Relaxed point defects in Sr2Sc2O5 (C2/m)

Each is one defect in a periodic cell, named by the atoms that it adds and removes. Nearby atoms may have rearranged, and its site needn't be the most stable one. Unless it was free, the lattice is the bulk crystal's, which may come from another functional.

Fe in place of one Sc atom (FeO40Sc15Sr16, charge +1, atomic moments summing to 3.8 μB), loosely relaxed in r2SCAN:
72
Lattice="2.4219 8.2991 -5.5992 2.4219 -8.2991 -5.5992 -9.0628 0 -5.458" pbc="T T T"
O -4.172 -0.021 -16.564
O -3.891 -0.054 -13.544
Sr -1.398 -0.027 -12.874
Sc -4.77 4.128 -12.188
Sc -4.742 -4.132 -12.009
Fe -4.67 -0.02 -11.934
O -4.619 1.905 -11.798
O -4.713 -6.197 -11.677
O -4.63 -1.932 -11.709
O 1.155 0 -11.561
O -6.324 0.003 -11.17
O -0.891 -2.103 -11.117
O -0.914 2.079 -11.121
O -6.634 -4.073 -11.019
O -6.603 4.087 -10.979
O -3.017 4.115 -10.859
O -3.039 -4.126 -10.823
O -2.918 -0.007 -10.844
Sc -2.921 -6.233 -10.57
Sc -2.899 -2.052 -10.488
Sc -2.929 2.056 -10.539
Sc 2.879 -0.018 -10.383
Sr -6.043 -2.073 -9.366
Sr -6.04 2.106 -9.425
Sr -0.605 4.097 -9.398
Sr -6.037 6.184 -9.426
Sr -6.045 -6.25 -9.348
Sr -0.342 -4.083 -9.349
Sr -0.417 -0.023 -9.349
O -3.628 -6.376 -8.761
O -3.627 6.293 -8.778
O -3.675 -1.984 -8.705
O 1.923 -0.031 -8.684
O -3.675 2.029 -8.723
O 2.208 -4.081 -8.487
O -7.012 0.035 -8.402
O 2.734 4.069 -8.288
O -5.949 -4.167 -8.117
O -6.151 4.157 -8.075
O -0.54 6.091 -7.999
O -0.601 -6.042 -7.926
O -0.584 -2.091 -7.857
O -0.534 2.053 -7.929
Sr -3.723 -4.156 -7.401
Sr 1.88 1.955 -7.264
Sr -3.82 4.14 -7.343
Sr 1.832 6.178 -7.291
Sr 1.805 -6.15 -7.245
Sr 1.851 -1.991 -7.229
Sr -3.607 0.007 -7.249
Sc -7.242 0.01 -6.419
O -7.114 -2.099 -6.18
Sc -1.308 6.177 -6.212
Sc -1.326 -6.173 -6.131
Sc -1.278 2.045 -6.113
Sc -1.301 -2.06 -6.033
O -1.231 4.121 -5.768
O -1.333 -0.003 -5.713
O -3.355 -2.114 -5.563
O -3.333 2.112 -5.55
O -1.266 -4.13 -5.55
O -5.391 -0.001 -5.52
O 0.456 6.212 -5.12
O 0.459 -6.225 -5.044
Sc -5.364 -2.095 -5.019
O 0.483 2.019 -4.967
O 0.472 -2.02 -4.881
Sc 0.544 4.14 -4.697
Sc 0.588 -4.145 -4.639
Sc 0.442 0.015 -4.352
Sr -2.987 0.026 -3.618
O -0.757 0.031 -2.844

Fe in place of one Sc atom (FeO40Sc15Sr16, charge +3, atomic moments summing to 2 μB), loosely relaxed in r2SCAN:
72
Lattice="2.4219 8.2991 -5.5992 2.4219 -8.2991 -5.5992 -9.0628 0 -5.458" pbc="T T T"
O -4.173 0.004 -16.555
O -4.523 0.048 -13.78
Sr -1.073 0.046 -12.933
Sc -4.897 -4.177 -12.175
Sc -4.749 4.173 -12.162
Fe -4.734 0.008 -12.043
O -4.702 -1.895 -11.908
O -4.697 1.905 -11.827
Sc 1.135 -2.107 -11.615
Sc 1.139 2.116 -11.596
O 1.23 0.006 -11.478
O -3.009 0.003 -11.435
O -6.323 -0.004 -11.316
O -3.04 -4.103 -11.064
O -0.898 -2.023 -11.122
O -0.908 2.039 -11.125
O -6.601 -4.117 -10.908
Sc -2.92 -2.057 -10.763
O -6.542 4.123 -10.755
O -3.043 4.107 -10.755
Sc -2.922 2.057 -10.672
O 2.902 -2.092 -10.484
O 2.893 2.093 -10.45
Sc 2.885 0.004 -10.124
Sr -6.001 -6.161 -9.378
Sr -0.674 -4.139 -9.405
Sr -5.986 -2.119 -9.399
Sr -5.986 1.979 -9.449
Sr -0.639 4.14 -9.392
Sr -6.012 6.294 -9.389
Sr -0.567 -0.015 -9.221
O -3.571 -6.288 -8.877
O -3.552 -1.917 -8.931
O -3.591 1.815 -8.865
O -3.62 6.383 -8.805
O 1.664 -0.014 -8.599
O -6.977 -0.041 -8.485
O 2.71 -4.168 -8.208
O -5.961 4.124 -8.188
O 2.744 4.161 -8.138
O -5.874 -4.134 -8.031
O -0.625 -6.041 -7.829
O -0.618 -2.207 -7.818
O -0.614 2.201 -7.835
O -0.617 6.047 -7.845
Sr -3.632 4.102 -7.541
Sr -3.636 -4.118 -7.409
Sr 1.802 -2.018 -7.268
Sr 1.826 1.993 -7.298
Sr 1.747 -6.233 -7.151
Sr -3.561 -0.043 -7.235
Sr 1.771 6.243 -7.165
Sc -7.266 -0.006 -6.496
O -7.146 -2.091 -6.156
O -7.164 2.095 -6.222
Sc -1.279 -2.084 -5.992
Sc -1.28 2.073 -6.01
O -1.32 -0.005 -5.69
O -3.36 -2.124 -5.578
O -5.419 0.004 -5.6
O -3.353 2.123 -5.605
O -1.266 4.13 -5.452
O -1.248 -4.131 -5.427
Sc -5.37 2.075 -5.13
Sc -5.376 -2.066 -5.041
O 0.521 -2.025 -4.9
O 0.537 2.014 -4.932
Sc 0.592 -4.118 -4.521
Sc 0.576 4.115 -4.542
Sc 0.437 -0.009 -4.341
Sr -2.965 0.01 -3.592
O -0.742 0.004 -2.814

Fe in place of one Sc atom (FeO40Sc15Sr16, charge -3, atomic moments summing to 2.4 μB), loosely relaxed in r2SCAN:
72
Lattice="2.4219 8.2991 -5.5992 2.4219 -8.2991 -5.5992 -9.0628 0 -5.458" pbc="T T T"
O -4.167 -0.004 -16.595
O -3.635 -0.005 -13.669
Sr -1.418 -0.006 -12.891
Fe -4.462 -0.004 -11.917
O 1.184 -0.006 -11.939
Sc -4.647 -4.084 -11.766
Sc -4.647 4.071 -11.764
O -4.717 -2.044 -11.569
O -4.717 2.032 -11.57
O -4.606 -6.212 -11.4
O -4.607 6.201 -11.4
O -0.877 -1.953 -11.131
O -0.876 1.941 -11.131
O -2.877 -4.101 -10.708
Sc 2.914 -0.005 -10.693
O -2.878 4.089 -10.705
Sc -2.825 -6.177 -10.341
Sc -2.967 -1.741 -10.344
Sc -2.967 1.728 -10.344
Sc -2.827 6.166 -10.34
Sr -0.41 3.9 -9.451
Sr -0.411 -3.911 -9.448
Sr -6.15 -2.033 -9.411
O -2.439 -0.006 -9.427
Sr -0.17 -0.005 -9.436
Sr -6.151 2.02 -9.411
Sr -6.093 -6.26 -9.281
Sr -6.093 6.252 -9.28
O 2.266 -0.004 -8.851
O 2.012 -3.929 -8.72
O 2.013 3.917 -8.723
O -3.915 -2.186 -8.647
O -3.916 2.173 -8.648
O -3.582 -6.168 -8.524
O -3.586 6.157 -8.525
O -0.521 -6.076 -8.271
O -0.524 6.061 -8.268
O -6.358 -4.14 -7.989
O -6.451 -0.006 -7.996
O -6.361 4.129 -7.993
O -0.408 -2.008 -7.928
O -0.41 1.999 -7.927
Sr 1.886 -6.077 -7.49
Sr 1.885 6.062 -7.489
Sr -3.838 -0.005 -7.437
Sr -3.94 -4.103 -7.256
Sr 1.999 -1.922 -7.253
Sr 1.998 1.912 -7.254
Sr -3.94 4.091 -7.26
Sc -1.41 -6.211 -6.522
Sc -1.409 6.199 -6.518
Sc -1.353 -2.06 -6.229
Sc -7.084 -0.005 -6.151
Sc -1.354 2.049 -6.226
O -1.36 -4.164 -6.006
O -1.36 4.153 -6.001
O -1.33 -0.005 -5.804
O 2.382 -4.154 -5.624
O -3.355 -2.064 -5.644
O 2.163 -0.005 -5.578
O -3.355 2.053 -5.646
O 2.382 4.14 -5.626
O 0.368 -6.242 -5.436
O 0.369 6.231 -5.432
O -5.339 -0.005 -5.013
Sc 0.412 -4.22 -4.877
O 0.288 -2.123 -4.934
O 0.288 2.11 -4.931
Sc 0.413 4.208 -4.874
Sc 0.37 -0.006 -4.664
Sr -2.849 -0.007 -3.759
O -0.537 -0.008 -2.9

Fe in place of one Sc atom (FeO40Sc15Sr16, charge -2, atomic moments summing to 3.1 μB), loosely relaxed in r2SCAN:
72
Lattice="2.4219 8.2991 -5.5992 2.4219 -8.2991 -5.5992 -9.0628 0 -5.458" pbc="T T T"
O -4.226 0 -16.625
O -3.739 0 -13.585
Sr -1.49 -0.001 -12.802
Sc -4.677 -4.165 -11.813
Fe -4.567 -0.001 -11.803
Sc -4.677 4.164 -11.815
O 1.092 -0.001 -11.726
O -4.689 -2.13 -11.527
O -4.688 2.128 -11.528
O -4.614 -6.242 -11.389
O -4.614 6.241 -11.391
O -0.883 -2.136 -11.137
O -0.882 2.135 -11.136
O -2.911 -4.16 -10.697
O -2.912 4.159 -10.698
O -2.636 -0.001 -10.53
Sc 2.846 -0.001 -10.542
Sc -2.941 -2.003 -10.42
Sc -2.94 2.002 -10.42
Sc -2.834 -6.209 -10.309
Sc -2.834 6.208 -10.309
Sr -0.341 -4.023 -9.417
Sr -6.086 -2.007 -9.395
Sr -0.355 -0.001 -9.445
Sr -6.087 2.007 -9.394
Sr -0.342 4.023 -9.416
Sr -6.097 -6.249 -9.253
Sr -6.098 6.249 -9.254
O 2.049 -0.001 -8.775
O 2.065 -4.045 -8.658
O 2.066 4.044 -8.657
O -3.727 -2.079 -8.622
O -3.726 2.079 -8.623
O -3.636 -6.198 -8.52
O -3.636 6.197 -8.52
O -0.519 -6.157 -8.176
O -0.517 6.156 -8.176
O -6.269 -4.09 -7.996
O -0.483 -2.014 -8.018
O -6.318 0 -7.953
O -0.481 2.013 -8.018
O -6.269 4.09 -7.995
Sr 1.872 -6.161 -7.364
Sr 1.873 6.161 -7.363
Sr 1.98 -1.943 -7.267
Sr -3.871 0.001 -7.304
Sr 1.98 1.941 -7.268
Sr -3.891 -4.095 -7.244
Sr -3.891 4.093 -7.243
Sc -1.404 -6.204 -6.417
Sc -1.403 6.203 -6.418
Sc -1.336 -2.065 -6.271
Sc -1.335 2.064 -6.271
Sc -7.1 0 -6.163
O -1.292 -4.139 -5.988
O -1.292 4.139 -5.989
O -1.305 0 -5.883
O 2.401 -4.204 -5.591
O -3.327 -2.062 -5.588
O -3.327 2.062 -5.587
O 2.402 4.201 -5.59
O 2.312 0 -5.546
O 0.351 -6.237 -5.298
O 0.351 6.236 -5.298
O 0.381 -2.093 -5.08
O -5.319 -0.001 -5.06
O 0.381 2.092 -5.081
Sc 0.456 -4.182 -4.839
Sc 0.431 0 -4.753
Sc 0.456 4.181 -4.838
Sr -2.799 -0.001 -3.8
O -0.436 -0.001 -2.982

Fe in place of one Sc atom (FeO40Sc15Sr16, atomic moments summing to 4.8 μB), loosely relaxed in r2SCAN:
72
Lattice="2.4219 8.2991 -5.5992 2.4219 -8.2991 -5.5992 -9.0628 0 -5.458" pbc="T T T"
O -4.021 -0.053 -13.604
Sr -1.473 -0.032 -12.864
Sc -4.769 4.124 -12.164
Sc -4.705 -4.138 -11.931
Fe -4.688 -0.024 -11.871
O -4.653 2.073 -11.664
O -4.674 -6.218 -11.617
O -4.65 -2.084 -11.554
O 1.157 0.001 -11.583
O -6.502 -0.003 -11.187
O -0.903 -2.075 -11.133
O -0.919 2.057 -11.135
O -6.628 4.165 -10.961
O -6.611 8.275 -11.034
O -2.96 -4.162 -10.755
O -2.972 -0.002 -10.824
O -2.936 4.151 -10.82
Sc -2.92 6.215 -10.582
Sc -2.892 -6.255 -10.516
Sc -2.947 2.088 -10.515
Sc -2.915 -2.07 -10.445
Sc 2.881 -0.021 -10.374
Sr -0.338 -4.09 -9.372
Sr -6.05 -2.099 -9.365
Sr -0.439 -0.023 -9.363
Sr -6.048 2.152 -9.436
Sr -0.582 4.099 -9.41
Sr -6.052 6.195 -9.417
Sr -6.058 -6.265 -9.348
O -3.64 -6.385 -8.721
O -3.683 -1.993 -8.655
O 1.868 -0.045 -8.713
O -3.68 2.054 -8.689
O -3.638 6.292 -8.748
O 2.151 -4.086 -8.542
O -6.951 0.045 -8.385
O 2.742 4.077 -8.294
O -5.94 -4.181 -8.097
O -0.585 -6.059 -7.954
O -0.515 2.068 -7.963
O -6.151 4.168 -8.024
O -0.513 6.108 -8.03
O -0.578 -2.113 -7.888
Sr -3.724 -4.167 -7.374
Sr 1.823 -6.167 -7.274
Sr 1.905 1.928 -7.277
Sr -3.816 4.148 -7.312
Sr 1.852 6.214 -7.307
Sr 1.873 -1.994 -7.239
Sr -3.625 0.015 -7.247
Sc -7.219 0.012 -6.412
Sc -1.324 6.203 -6.258
Sc -1.334 -6.195 -6.165
O -7.081 -2.086 -6.146
Sc -1.285 -2.062 -6.061
Sc -1.264 2.042 -6.149
O -1.27 -0.004 -5.787
O -1.262 4.135 -5.833
O -1.278 -4.145 -5.59
O 2.408 -4.146 -5.566
O -3.321 -2.073 -5.544
O -5.368 -0.004 -5.485
O -3.301 2.071 -5.538
O 0.437 -6.24 -5.057
O 0.422 6.227 -5.15
O 0.478 2.053 -5.002
O 0.469 -2.053 -4.899
Sc 0.574 -4.165 -4.655
Sc 0.509 4.161 -4.741
Sc 0.55 0.016 -4.451
Sr -2.921 0.021 -3.666
O -0.686 0.037 -2.931

Fe in place of one Sc atom (FeO40Sc15Sr16, charge +2, atomic moments summing to 2.8 μB), relaxed in r2SCAN:
72
Lattice="2.4219 8.2991 -5.5992 2.4219 -8.2991 -5.5992 -9.0628 0 -5.458" pbc="T T T"
O -4.138 -0.002 -16.49
O -4.001 -0.003 -13.453
Sr -1.354 -0.002 -12.882
Sc -4.743 -4.147 -12.019
Sc -4.745 4.143 -12.024
Fe -4.596 -0.002 -11.821
O -4.608 -1.91 -11.664
O -4.608 1.905 -11.666
O 1.149 -0.002 -11.554
O -6.252 -0.002 -11.27
O -0.906 -2.077 -11.096
O -0.906 2.074 -11.095
O -6.592 -4.092 -10.998
O -2.973 -0.002 -10.965
O -6.591 4.089 -10.996
O -3.042 -4.126 -10.822
O -3.044 4.123 -10.826
Sc -2.914 -6.232 -10.547
Sc -2.881 -2.106 -10.467
Sc -2.882 2.104 -10.469
Sc -2.915 6.228 -10.548
Sc 2.874 -0.002 -10.38
Sr -6.048 -6.213 -9.401
Sr -6.052 -2.115 -9.364
Sr -6.052 2.114 -9.365
Sr -6.048 6.208 -9.402
Sr -0.348 -4.09 -9.305
Sr -0.383 -0.002 -9.333
Sr -0.349 4.087 -9.305
O -3.666 -6.324 -8.738
O -3.678 -1.986 -8.696
O 1.929 -0.003 -8.682
O -3.677 1.984 -8.697
O -3.667 6.319 -8.74
O 2.222 -4.087 -8.466
O 2.227 4.083 -8.463
O -6.983 -0.001 -8.427
O -6.145 -4.183 -8.088
O -6.146 4.18 -8.085
O -0.585 -6.104 -7.968
O -0.584 6.101 -7.968
O -0.56 -2.036 -7.891
O -0.558 2.031 -7.891
Sr 1.811 -6.154 -7.25
Sr -3.795 -4.143 -7.343
Sr 1.87 -1.991 -7.258
Sr 1.871 1.985 -7.259
Sr -3.794 4.139 -7.342
Sr -3.62 -0.001 -7.197
Sr 1.81 6.152 -7.25
Sc -7.237 -0.002 -6.418
Sc -1.317 -6.182 -6.176
Sc -1.318 6.179 -6.177
O -7.103 -2.097 -6.119
Sc -1.288 -2.045 -6.076
Sc -1.288 2.041 -6.077
O -7.103 2.094 -6.115
O -1.233 -4.124 -5.719
O -1.34 -0.002 -5.659
O -1.233 4.12 -5.723
O -3.347 -2.121 -5.552
O -3.347 2.117 -5.551
O -5.402 -0.002 -5.473
O 0.461 -6.219 -5.082
O 0.46 6.216 -5.083
O 0.502 -2.01 -4.936
O 0.503 2.006 -4.938
Sc 0.543 -4.14 -4.676
Sc 0.542 4.136 -4.677
Sc 0.415 -0.001 -4.324
Sr -2.965 -0.002 -3.602
O -0.732 -0.001 -2.786
